Relaxed structures from a DFT study of a neutral Ga atom on Ge's site in Cl-covered Ge(001)-2×1

They can include metastable forms and reference structures, such as a clean host or a free molecule. Learned potentials proposed many of the starting structures, and made any amorphous part.

A slab (Cl8GaGe111H16), relaxed in r2SCAN+rVV10 with the first 32 atoms held:
136
Lattice="11.3144 0 0 0 11.3144 0 0 0 35" pbc="T T F"
H 3.415 0.586 6
H 9.072 0.586 6
H 5.071 2.242 6
H 10.728 2.242 6
H 0.586 3.415 6
H 6.244 3.415 6
H 2.242 5.071 6
H 7.899 5.071 6
H 3.415 6.244 6
H 9.072 6.244 6
H 5.071 7.899 6
H 10.728 7.899 6
H 0.586 9.072 6
H 6.244 9.072 6
H 2.242 10.728 6
H 7.899 10.728 6
Ge 4.243 1.414 7
Ge 9.9 1.414 7
Ge 1.414 4.243 7
Ge 7.072 4.243 7
Ge 4.243 7.072 7
Ge 9.9 7.072 7
Ge 1.414 9.9 7
Ge 7.072 9.9 7
Ge 0 0 8.414
Ge 5.657 0 8.414
Ge 2.829 2.829 8.414
Ge 8.486 2.829 8.414
Ge 0 5.657 8.414
Ge 5.657 5.657 8.414
Ge 2.829 8.486 8.414
Ge 8.486 8.486 8.414
Ge 1.414 1.414 9.818
Ge 7.072 1.414 9.824
Ge 4.243 4.243 9.824
Ge 9.9 4.243 9.818
Ge 1.415 7.071 9.824
Ge 7.072 7.071 9.818
Ge 4.243 9.9 9.818
Ge 9.9 9.9 9.824
Ge 2.829 0 11.228
Ge 8.486 0 11.24
Ge 0 2.829 11.228
Ge 5.658 2.828 11.24
Ge 2.829 5.657 11.24
Ge 8.486 5.657 11.229
Ge 0 8.486 11.24
Ge 5.657 8.485 11.229
Ge 4.239 1.409 12.645
Ge 9.906 1.419 12.645
Ge 1.41 4.238 12.646
Ge 7.076 4.247 12.646
Ge 4.248 7.076 12.646
Ge 9.896 7.067 12.646
Ge 1.42 9.905 12.645
Ge 7.067 9.895 12.645
Ge 0.008 0.007 14.062
Ge 2.823 2.822 14.062
Ge 8.493 2.834 14.063
Ge 5.664 5.663 14.064
Ge 11.308 5.65 14.063
Ge 2.836 8.493 14.063
Ge 8.48 8.479 14.063
Ge 5.651 11.307 14.062
Ge 1.416 1.415 15.492
Ge 7.072 1.414 15.453
Ge 4.243 4.242 15.455
Ge 9.9 4.243 15.494
Ge 1.414 7.072 15.453
Ge 7.072 7.071 15.494
Ge 4.244 9.9 15.494
Ge 9.901 9.9 15.453
Ge 2.83 0.001 16.922
Ge 8.485 -0.001 16.865
Ge 0.002 2.829 16.922
Ge 5.658 2.827 16.865
Ge 2.827 5.658 16.865
Ge 8.486 5.657 16.923
Ge 0 8.485 16.865
Ge 5.658 8.485 16.923
Ge 4.267 1.434 18.306
Ge 9.878 1.394 18.301
Ge 7.048 4.222 18.304
Ge 1.434 4.267 18.306
Ge 4.222 7.048 18.304
Ge 9.92 7.095 18.305
Ge 1.395 9.878 18.301
Ge 7.095 9.92 18.305
Ge 5.689 0.025 19.731
Ge 8.458 2.802 19.727
Ge 2.863 2.862 19.724
Ge 5.627 5.626 19.732
Ge 0.026 5.688 19.731
Ge 2.802 8.458 19.727
Ge 8.512 8.512 19.732
Ge 11.282 11.282 19.724
Ge 1.415 1.415 21.034
Ge 9.887 4.253 21.054
Ge 7.069 7.069 21.055
Ge 4.254 9.887 21.054
Ge 7.076 1.415 21.219
Ge 4.243 4.242 21.231
Ge 1.415 7.075 21.218
Ge 9.9 9.9 21.222
Ge 2.83 -0.001 22.421
Ge -0.001 2.829 22.421
Ge 8.464 5.65 22.46
Ge 5.65 8.463 22.46
Ge 5.684 2.842 22.692
Ge 2.843 5.683 22.692
Ge 11.308 8.477 22.687
Ge 8.478 11.307 22.687
Ge 4.192 1.348 23.96
Ge 9.966 1.477 23.965
Ge 1.348 4.191 23.96
Ge 7.086 4.354 24.027
Ge 9.8 7.035 23.992
Ge 4.355 7.086 24.027
Ge 7.035 9.799 23.993
Ge 1.478 9.966 23.964
Ge 0.543 0.542 25.234
Ge 2.321 2.321 25.213
Ge 9 3.363 25.214
Ge 10.784 5.145 25.217
Ge 3.364 9 25.214
Ge 5.146 10.783 25.217
Ge 7.947 7.947 25.33
Ga 6.169 6.168 25.462
Cl 5.647 0.007 27.236
Cl 2.844 2.843 27.226
Cl 8.522 2.808 27.234
Cl 0.007 5.646 27.236
Cl 2.808 8.522 27.233
Cl 8.75 8.749 27.169
Cl 0.067 0.066 27.269
Cl 5.596 5.596 27.447

A slab (Cl8GaGe111H16), relaxed in r2SCAN+rVV10 with the first 32 atoms held:
136
Lattice="11.3144 0 0 0 11.3144 0 0 0 35" pbc="T T F"
H 3.415 0.586 6
H 9.072 0.586 6
H 5.071 2.242 6
H 10.728 2.242 6
H 0.586 3.415 6
H 6.244 3.415 6
H 2.242 5.071 6
H 7.899 5.071 6
H 3.415 6.244 6
H 9.072 6.244 6
H 5.071 7.899 6
H 10.728 7.899 6
H 0.586 9.072 6
H 6.244 9.072 6
H 2.242 10.728 6
H 7.899 10.728 6
Ge 4.243 1.414 7
Ge 9.9 1.414 7
Ge 1.414 4.243 7
Ge 7.072 4.243 7
Ge 4.243 7.072 7
Ge 9.9 7.072 7
Ge 1.414 9.9 7
Ge 7.072 9.9 7
Ge 0 0 8.414
Ge 5.657 0 8.414
Ge 2.829 2.829 8.414
Ge 8.486 2.829 8.414
Ge 0 5.657 8.414
Ge 5.657 5.657 8.414
Ge 2.829 8.486 8.414
Ge 8.486 8.486 8.414
Ge 1.414 1.414 9.818
Ge 7.071 1.414 9.824
Ge 4.243 4.243 9.824
Ge 9.9 4.243 9.817
Ge 1.415 7.071 9.824
Ge 7.072 7.071 9.818
Ge 4.243 9.9 9.818
Ge 9.9 9.9 9.824
Ge 2.829 0 11.228
Ge 8.486 0 11.241
Ge 0 2.829 11.229
Ge 5.657 2.828 11.24
Ge 2.829 5.657 11.241
Ge 8.486 5.657 11.228
Ge 0 8.485 11.24
Ge 5.657 8.486 11.229
Ge 4.238 1.408 12.645
Ge 9.905 1.42 12.646
Ge 1.41 4.238 12.646
Ge 7.076 4.248 12.644
Ge 4.248 7.076 12.646
Ge 9.896 7.067 12.646
Ge 1.419 9.905 12.644
Ge 7.067 9.895 12.646
Ge 0.007 0.006 14.062
Ge 2.822 2.821 14.063
Ge 8.492 2.837 14.063
Ge 5.666 5.663 14.063
Ge 11.307 5.65 14.064
Ge 2.835 8.493 14.062
Ge 8.479 8.479 14.064
Ge 5.65 11.307 14.063
Ge 1.413 1.414 15.495
Ge 7.07 1.415 15.452
Ge 4.244 4.241 15.452
Ge 9.899 4.244 15.495
Ge 1.415 7.072 15.453
Ge 7.073 7.07 15.495
Ge 4.243 9.899 15.495
Ge 9.901 9.901 15.452
Ge 2.83 0.001 16.924
Ge 8.484 0.001 16.862
Ge 5.658 2.829 16.866
Ge 11.312 2.828 16.924
Ge 2.83 5.655 16.862
Ge 8.487 5.658 16.928
Ge 0 8.485 16.865
Ge 5.657 8.483 16.924
Ge 4.265 1.436 18.307
Ge 9.87 1.395 18.305
Ge 7.05 4.221 18.307
Ge 1.435 4.266 18.3
Ge 4.224 7.041 18.305
Ge 9.925 7.096 18.31
Ge 1.392 9.878 18.303
Ge 7.095 9.921 18.3
Ge 5.693 0.029 19.725
Ge 8.454 2.803 19.739
Ge 2.858 2.864 19.725
Ge 5.631 5.626 19.739
Ge 0.032 5.683 19.73
Ge 2.799 8.45 19.724
Ge 8.512 8.518 19.73
Ge 11.278 11.285 19.724
Ge 1.405 1.419 21.035
Ge 4.247 9.891 21.035
Ge 9.887 4.265 21.056
Ge 7.093 7.058 21.056
Ge 7.053 1.426 21.229
Ge 4.255 4.224 21.229
Ge 1.418 7.07 21.227
Ge 9.898 9.904 21.227
Ge 11.308 2.836 22.428
Ge 5.665 8.479 22.429
Ge 2.81 11.295 22.408
Ge 8.446 5.618 22.479
Ge 8.49 0.022 22.688
Ge 5.669 2.84 22.722
Ge 2.851 5.662 22.688
Ge 11.301 8.473 22.692
Ge 4.163 1.335 23.928
Ge 9.964 1.506 23.996
Ge 1.351 4.19 23.969
Ga 7.106 4.276 24.049
Ge 9.821 6.993 23.975
Ge 4.335 7.134 23.996
Ge 7.019 9.837 23.969
Ge 1.471 9.957 23.961
Ge 0.535 0.528 25.229
Ge 2.316 2.306 25.21
Ge 3.357 9.02 25.229
Ge 5.134 10.801 25.21
Ge 8.998 3.367 25.307
Ge 10.797 5.129 25.25
Ge 6.196 6.169 25.307
Ge 7.958 7.968 25.251
Cl 5.667 0.051 27.215
Cl 2.88 2.838 27.215
Cl 0.089 5.721 27.229
Cl 2.814 8.532 27.248
Cl 8.549 8.573 27.229
Cl 0.048 11.301 27.249
Cl 8.702 2.783 27.359
Cl 5.612 5.873 27.359

A slab (Cl8GaGe111H16), relaxed in r2SCAN+rVV10 with the first 32 atoms held:
136
Lattice="11.3144 0 0 0 11.3144 0 0 0 35" pbc="T T F"
H 3.415 0.586 6
H 9.072 0.586 6
H 5.071 2.242 6
H 10.728 2.242 6
H 0.586 3.415 6
H 6.244 3.415 6
H 2.242 5.071 6
H 7.899 5.071 6
H 3.415 6.244 6
H 9.072 6.244 6
H 5.071 7.899 6
H 10.728 7.899 6
H 0.586 9.072 6
H 6.244 9.072 6
H 2.242 10.728 6
H 7.899 10.728 6
Ge 4.243 1.414 7
Ge 9.9 1.414 7
Ge 1.414 4.243 7
Ge 7.072 4.243 7
Ge 4.243 7.072 7
Ge 9.9 7.072 7
Ge 1.414 9.9 7
Ge 7.072 9.9 7
Ge 0 0 8.414
Ge 5.657 0 8.414
Ge 2.829 2.829 8.414
Ge 8.486 2.829 8.414
Ge 0 5.657 8.414
Ge 5.657 5.657 8.414
Ge 2.829 8.486 8.414
Ge 8.486 8.486 8.414
Ge 1.414 1.414 9.818
Ge 7.072 1.414 9.823
Ge 4.243 4.243 9.823
Ge 9.9 4.243 9.818
Ge 1.415 7.071 9.823
Ge 7.072 7.071 9.818
Ge 4.243 9.9 9.818
Ge 9.9 9.9 9.823
Ge 2.829 0 11.23
Ge 8.486 0 11.241
Ge 0 2.829 11.23
Ge 5.657 2.829 11.238
Ge 2.829 5.657 11.241
Ge 8.486 5.657 11.23
Ge 0 8.486 11.239
Ge 5.657 8.486 11.23
Ge 4.24 1.411 12.644
Ge 9.904 1.419 12.647
Ge 1.41 4.238 12.647
Ge 7.075 4.246 12.645
Ge 4.248 7.075 12.647
Ge 9.896 7.067 12.645
Ge 1.419 9.904 12.644
Ge 7.067 9.896 12.646
Ge 0.007 0.006 14.064
Ge 2.825 2.822 14.064
Ge 8.49 2.835 14.065
Ge 5.664 5.662 14.065
Ge 11.307 5.651 14.064
Ge 2.835 8.493 14.064
Ge 8.48 8.479 14.064
Ge 5.651 11.31 14.064
Ge 1.417 1.413 15.492
Ge 7.071 1.415 15.458
Ge 4.244 4.242 15.458
Ge 9.898 4.244 15.492
Ge 1.414 7.072 15.455
Ge 7.073 7.069 15.492
Ge 4.242 9.902 15.492
Ge 9.901 9.9 15.455
Ge 2.83 0.001 16.927
Ge 0 2.828 16.916
Ge 5.657 2.828 16.875
Ge 2.828 5.658 16.872
Ge 8.485 5.656 16.927
Ge 0 8.486 16.872
Ge 5.657 8.486 16.917
Ge 8.487 11.313 16.871
Ge 4.263 1.434 18.313
Ge 9.884 1.397 18.301
Ge 7.051 4.223 18.313
Ge 1.431 4.26 18.302
Ge 4.225 7.055 18.302
Ge 9.921 7.093 18.309
Ge 1.393 9.879 18.309
Ge 7.089 9.916 18.302
Ge 5.701 0.033 19.734
Ge 8.453 2.785 19.733
Ge 2.862 2.872 19.734
Ge 5.613 5.624 19.734
Ge 0.028 5.681 19.735
Ge 2.805 8.458 19.735
Ge 8.51 8.514 19.735
Ge 11.287 11.29 19.734
Ge 1.424 1.415 21.053
Ge 9.89 4.242 21.053
Ge 7.071 7.062 21.053
Ge 4.244 9.91 21.053
Ge 7.046 1.441 21.229
Ge 4.269 4.217 21.23
Ge 1.419 7.067 21.225
Ge 9.896 9.905 21.225
Ge 0 2.828 22.436
Ge 5.657 8.486 22.436
Ge 2.834 0.005 22.46
Ge 8.481 5.652 22.46
Ge 8.468 0.018 22.67
Ga 5.657 2.828 22.723
Ge 2.846 5.64 22.669
Ge 0 8.486 22.679
Ge 4.191 1.362 23.994
Ge 9.946 1.49 23.98
Ge 1.369 4.166 23.979
Ge 7.124 4.295 23.994
Ge 9.844 7.015 23.977
Ge 4.32 7.117 23.98
Ge 6.995 9.854 23.98
Ge 1.471 9.957 23.978
Ge 0.495 0.513 25.239
Ge 2.294 2.267 25.248
Ge 9.021 3.39 25.249
Ge 10.82 5.145 25.238
Ge 6.219 6.192 25.249
Ge 7.974 7.991 25.239
Ge 3.341 8.981 25.239
Ge 5.096 10.779 25.248
Cl 0.041 5.693 27.246
Cl 2.794 8.447 27.247
Cl 8.521 8.525 27.247
Cl 11.277 11.281 27.248
Cl 2.785 2.813 27.27
Cl 8.532 2.845 27.271
Cl 5.674 5.703 27.271
Cl 5.642 11.27 27.27

A slab (Cl8GaGe111H16), relaxed in r2SCAN+rVV10 with the first 32 atoms held:
136
Lattice="11.3144 0 0 0 11.3144 0 0 0 35" pbc="T T F"
H 3.415 0.586 6
H 9.072 0.586 6
H 5.071 2.242 6
H 10.728 2.242 6
H 0.586 3.415 6
H 6.244 3.415 6
H 2.242 5.071 6
H 7.899 5.071 6
H 3.415 6.244 6
H 9.072 6.244 6
H 5.071 7.899 6
H 10.728 7.899 6
H 0.586 9.072 6
H 6.244 9.072 6
H 2.242 10.728 6
H 7.899 10.728 6
Ge 4.243 1.414 7
Ge 9.9 1.414 7
Ge 1.414 4.243 7
Ge 7.072 4.243 7
Ge 4.243 7.072 7
Ge 9.9 7.072 7
Ge 1.414 9.9 7
Ge 7.072 9.9 7
Ge 0 0 8.414
Ge 5.657 0 8.414
Ge 2.829 2.829 8.414
Ge 8.486 2.829 8.414
Ge 0 5.657 8.414
Ge 5.657 5.657 8.414
Ge 2.829 8.486 8.414
Ge 8.486 8.486 8.414
Ge 1.414 1.415 9.817
Ge 7.072 1.414 9.825
Ge 4.243 4.243 9.824
Ge 9.9 4.243 9.817
Ge 1.415 7.071 9.824
Ge 7.071 7.072 9.817
Ge 4.243 9.9 9.817
Ge 9.9 9.9 9.824
Ge 2.829 0 11.227
Ge 8.486 0 11.242
Ge 0.001 2.829 11.229
Ge 5.658 2.829 11.241
Ge 2.829 5.657 11.242
Ge 8.486 5.657 11.226
Ge 0 8.485 11.241
Ge 5.657 8.486 11.229
Ge 4.238 1.409 12.644
Ge 9.906 1.42 12.647
Ge 1.409 4.238 12.647
Ge 7.078 4.249 12.645
Ge 4.249 7.077 12.647
Ge 9.894 7.065 12.645
Ge 1.42 9.905 12.644
Ge 7.067 9.894 12.647
Ge 0.009 0.006 14.065
Ge 2.823 2.821 14.065
Ge 8.494 2.838 14.065
Ge 11.305 5.649 14.065
Ge 5.667 5.665 14.065
Ge 2.835 8.494 14.065
Ge 8.478 8.476 14.065
Ge 5.65 11.308 14.064
Ge 1.415 1.414 15.496
Ge 7.07 1.418 15.451
Ge 4.247 4.241 15.451
Ge 9.9 4.243 15.501
Ge 1.411 7.073 15.451
Ge 7.072 7.071 15.501
Ge 4.243 9.9 15.497
Ge 9.902 9.897 15.451
Ge 2.829 0 16.931
Ge 8.486 0 16.856
Ge 0.002 2.827 16.932
Ge 5.661 2.832 16.87
Ge 2.829 5.657 16.856
Ge 8.486 5.657 16.938
Ge 5.656 8.487 16.933
Ge 11.312 8.483 16.87
Ge 4.267 1.438 18.308
Ge 9.874 1.385 18.301
Ge 7.048 4.219 18.318
Ge 1.444 4.269 18.302
Ge 4.213 7.045 18.302
Ge 9.924 7.095 18.318
Ge 1.39 9.876 18.308
Ge 7.098 9.93 18.302
Ge 5.694 0.035 19.735
Ge 8.473 2.8 19.737
Ge 2.863 2.865 19.735
Ge 5.629 5.644 19.737
Ge 0.029 5.67 19.737
Ge 2.794 8.45 19.735
Ge 8.499 8.515 19.737
Ge 11.278 11.28 19.735
Ge 1.413 1.415 21.039
Ge 4.244 9.899 21.039
Ge 9.883 4.26 21.059
Ge 7.089 7.055 21.058
Ge 7.073 1.425 21.235
Ge 4.254 4.244 21.235
Ge 1.404 7.07 21.235
Ge 9.899 9.89 21.235
Ge 2.829 0 22.426
Ge 11.309 2.833 22.424
Ge 5.662 8.481 22.423
Ga 8.486 5.656 22.463
Ge 8.486 0 22.688
Ge 5.661 2.832 22.714
Ge 2.829 5.657 22.688
Ge 11.311 8.482 22.714
Ge 4.171 1.342 23.969
Ge 9.96 1.494 23.98
Ge 1.335 4.183 23.979
Ge 7.141 4.312 23.982
Ge 9.831 7.002 23.981
Ge 4.323 7.131 23.979
Ge 7.012 9.82 23.979
Ge 1.486 9.972 23.969
Ge 0.521 0.526 25.23
Ge 2.302 2.307 25.23
Ge 3.355 9.006 25.229
Ge 5.136 10.787 25.229
Ge 8.993 3.358 25.26
Ge 10.785 5.15 25.26
Ge 6.188 6.164 25.26
Ge 7.979 7.955 25.26
Cl 5.648 0.017 27.244
Cl 2.846 2.818 27.245
Cl 2.81 8.493 27.242
Cl 0.01 11.297 27.244
Cl 8.542 2.782 27.284
Cl 0.047 5.6 27.284
Cl 5.611 5.714 27.284
Cl 8.43 8.531 27.284

A slab (Cl8GaGe111H16), relaxed in r2SCAN+rVV10 with the first 32 atoms held:
136
Lattice="11.3144 0 0 0 11.3144 0 0 0 35" pbc="T T F"
H 3.415 0.586 6
H 9.072 0.586 6
H 5.071 2.242 6
H 10.728 2.242 6
H 0.586 3.415 6
H 6.244 3.415 6
H 2.242 5.071 6
H 7.899 5.071 6
H 3.415 6.244 6
H 9.072 6.244 6
H 5.071 7.899 6
H 10.728 7.899 6
H 0.586 9.072 6
H 6.244 9.072 6
H 2.242 10.728 6
H 7.899 10.728 6
Ge 4.243 1.414 7
Ge 9.9 1.414 7
Ge 1.414 4.243 7
Ge 7.072 4.243 7
Ge 4.243 7.072 7
Ge 9.9 7.072 7
Ge 1.414 9.9 7
Ge 7.072 9.9 7
Ge 0 0 8.414
Ge 5.657 0 8.414
Ge 2.829 2.829 8.414
Ge 8.486 2.829 8.414
Ge 0 5.657 8.414
Ge 5.657 5.657 8.414
Ge 2.829 8.486 8.414
Ge 8.486 8.486 8.414
Ge 1.414 1.414 9.818
Ge 7.071 1.415 9.824
Ge 4.243 4.243 9.821
Ge 9.9 4.243 9.818
Ge 1.415 7.071 9.824
Ge 7.072 7.072 9.818
Ge 4.243 9.9 9.818
Ge 9.9 9.9 9.823
Ge 2.829 0 11.231
Ge 8.486 0 11.24
Ge 0 2.829 11.231
Ge 5.656 2.83 11.239
Ge 2.83 5.656 11.239
Ge 8.486 5.657 11.231
Ge 0 8.486 11.24
Ge 5.657 8.486 11.231
Ge 4.238 1.412 12.645
Ge 9.904 1.418 12.646
Ge 1.413 4.238 12.646
Ge 7.073 4.248 12.646
Ge 4.249 7.073 12.646
Ge 9.897 7.067 12.646
Ge 1.418 9.903 12.646
Ge 7.068 9.896 12.646
Ge 0.006 0.006 14.066
Ge 2.823 2.822 14.069
Ge 8.488 2.835 14.063
Ge 5.664 5.664 14.069
Ge 11.312 5.651 14.063
Ge 2.835 8.488 14.063
Ge 8.48 8.48 14.066
Ge 5.651 11.312 14.063
Ge 1.413 1.412 15.498
Ge 7.068 1.418 15.459
Ge 4.243 4.243 15.461
Ge 9.9 4.243 15.485
Ge 1.418 7.068 15.459
Ge 7.074 7.074 15.498
Ge 4.243 9.9 15.485
Ge 9.9 9.9 15.457
Ge 8.484 0.001 16.871
Ge 5.656 2.83 16.881
Ge 11.308 2.832 16.921
Ge 2.83 5.656 16.881
Ge 8.493 5.653 16.921
Ge 0.001 8.485 16.871
Ge 5.653 8.493 16.921
Ge 2.833 11.307 16.921
Ge 4.244 1.439 18.307
Ge 9.876 1.395 18.308
Ge 1.439 4.243 18.307
Ge 7.047 4.242 18.306
Ge 4.242 7.047 18.307
Ge 9.924 7.091 18.309
Ge 1.395 9.876 18.309
Ge 7.091 9.924 18.309
Ge 5.683 0.04 19.731
Ge 8.446 2.803 19.73
Ge 2.873 2.873 19.748
Ge 5.613 5.613 19.748
Ge 0.04 5.683 19.731
Ge 2.803 8.446 19.731
Ge 8.517 8.517 19.736
Ge 11.283 11.284 19.736
Ge 1.419 1.419 21.031
Ge 9.9 4.243 21.046
Ge 7.067 7.067 21.031
Ge 4.243 9.9 21.046
Ge 7.062 1.424 21.238
Ga 4.243 4.243 21.222
Ge 1.424 7.062 21.238
Ge 9.9 9.901 21.224
Ge 2.833 0.008 22.435
Ge 0.008 2.833 22.434
Ge 8.477 5.652 22.435
Ge 5.652 8.478 22.435
Ge 8.484 0.002 22.684
Ge 5.639 2.847 22.683
Ge 2.847 5.639 22.683
Ge 0.002 8.484 22.684
Ge 4.198 1.351 23.985
Ge 9.964 1.486 23.979
Ge 1.351 4.198 23.985
Ge 7.135 4.287 23.986
Ge 9.836 7 23.978
Ge 4.288 7.135 23.985
Ge 7 9.836 23.978
Ge 1.486 9.964 23.979
Ge 0.527 0.527 25.234
Ge 2.309 2.309 25.23
Ge 6.178 6.177 25.231
Ge 7.959 7.959 25.233
Ge 9.012 3.356 25.256
Ge 10.79 5.13 25.255
Ge 3.356 9.011 25.256
Ge 5.13 10.789 25.255
Cl 8.488 8.487 27.249
Cl 0 0 27.251
Cl 5.677 0 27.267
Cl 2.826 2.826 27.254
Cl 8.488 2.81 27.269
Cl 0.001 5.678 27.267
Cl 5.661 5.662 27.255
Cl 2.809 8.487 27.268

A slab (Cl8GaGe111H16), relaxed in r2SCAN+rVV10 with the first 32 atoms held:
136
Lattice="11.3144 0 0 0 11.3144 0 0 0 35" pbc="T T F"
H 3.415 0.586 6
H 9.072 0.586 6
H 5.071 2.242 6
H 10.728 2.242 6
H 0.586 3.415 6
H 6.244 3.415 6
H 2.242 5.071 6
H 7.899 5.071 6
H 3.415 6.244 6
H 9.072 6.244 6
H 5.071 7.899 6
H 10.728 7.899 6
H 0.586 9.072 6
H 6.244 9.072 6
H 2.242 10.728 6
H 7.899 10.728 6
Ge 4.243 1.414 7
Ge 9.9 1.414 7
Ge 1.414 4.243 7
Ge 7.072 4.243 7
Ge 4.243 7.072 7
Ge 9.9 7.072 7
Ge 1.414 9.9 7
Ge 7.072 9.9 7
Ge 0 0 8.414
Ge 5.657 0 8.414
Ge 2.829 2.829 8.414
Ge 8.486 2.829 8.414
Ge 0 5.657 8.414
Ge 5.657 5.657 8.414
Ge 2.829 8.486 8.414
Ge 8.486 8.486 8.414
Ge 1.414 1.414 9.817
Ge 7.072 1.414 9.825
Ge 4.243 4.243 9.824
Ge 9.9 4.243 9.817
Ge 1.414 7.071 9.825
Ge 7.072 7.071 9.815
Ge 4.243 9.899 9.817
Ge 9.901 9.9 9.824
Ge 2.829 0 11.228
Ge 8.486 0 11.243
Ge 0 2.828 11.228
Ge 5.657 2.829 11.242
Ge 2.829 5.657 11.243
Ge 8.484 5.659 11.228
Ge 0 8.486 11.243
Ge 5.659 8.484 11.227
Ge 4.237 1.408 12.646
Ge 9.906 1.421 12.646
Ge 1.408 4.237 12.646
Ge 7.076 4.251 12.646
Ge 4.251 7.076 12.645
Ge 9.892 7.067 12.646
Ge 1.421 9.906 12.646
Ge 7.068 9.892 12.645
Ge 0.007 0.007 14.066
Ge 2.822 2.821 14.066
Ge 8.494 2.84 14.063
Ge 11.303 5.65 14.063
Ge 5.665 5.665 14.07
Ge 2.84 8.493 14.063
Ge 8.479 8.478 14.07
Ge 5.65 11.303 14.063
Ge 7.072 1.414 15.443
Ge 1.415 7.072 15.443
Ge 1.415 1.414 15.498
Ge 4.241 4.241 15.456
Ge 9.896 4.247 15.501
Ge 7.072 7.072 15.504
Ge 4.248 9.896 15.501
Ge 9.902 9.902 15.456
Ge 8.481 0.006 16.861
Ge 5.662 2.823 16.861
Ge 11.313 2.83 16.931
Ge 2.823 5.662 16.862
Ge 8.484 5.659 16.943
Ge 0.006 8.481 16.861
Ge 5.659 8.484 16.943
Ge 2.831 11.313 16.931
Ge 4.269 1.435 18.307
Ge 9.874 1.394 18.307
Ge 7.027 4.223 18.309
Ge 1.435 4.269 18.307
Ge 4.223 7.027 18.309
Ge 9.92 7.116 18.309
Ge 1.394 9.874 18.307
Ge 7.116 9.92 18.309
Ge 5.691 0.022 19.731
Ge 8.452 2.807 19.731
Ge 2.858 2.858 19.733
Ge 0.022 5.691 19.731
Ge 2.807 8.452 19.731
Ge 11.285 11.285 19.733
Ge 5.641 5.642 19.753
Ge 8.502 8.502 19.753
Ge 1.414 1.414 21.035
Ga 7.072 7.071 21.046
Ge 9.892 4.251 21.057
Ge 4.251 9.892 21.056
Ge 7.072 1.415 21.227
Ge 4.246 4.246 21.212
Ge 1.414 7.072 21.227
Ge 9.898 9.898 21.212
Ge 2.827 0.001 22.429
Ge 0.001 2.827 22.429
Ge 8.476 5.666 22.439
Ge 5.666 8.476 22.438
Ge 5.659 2.835 22.684
Ge 2.835 5.659 22.684
Ge 11.308 8.485 22.684
Ge 8.484 11.308 22.684
Ge 4.181 1.347 23.975
Ge 9.962 1.482 23.975
Ge 1.347 4.181 23.974
Ge 7.152 4.302 23.987
Ge 9.841 6.991 23.986
Ge 4.303 7.152 23.986
Ge 6.991 9.841 23.986
Ge 1.482 9.962 23.976
Ge 0.523 0.523 25.229
Ge 2.306 2.306 25.228
Ge 6.179 6.179 25.233
Ge 7.964 7.964 25.233
Ge 9.012 3.346 25.258
Ge 10.798 5.132 25.257
Ge 3.346 9.012 25.258
Ge 5.132 10.797 25.257
Cl 0 0 27.247
Cl 2.831 2.831 27.245
Cl 5.621 0.037 27.277
Cl 8.525 2.793 27.278
Cl 0.039 5.622 27.275
Cl 5.661 5.662 27.257
Cl 2.792 8.523 27.277
Cl 8.483 8.484 27.255
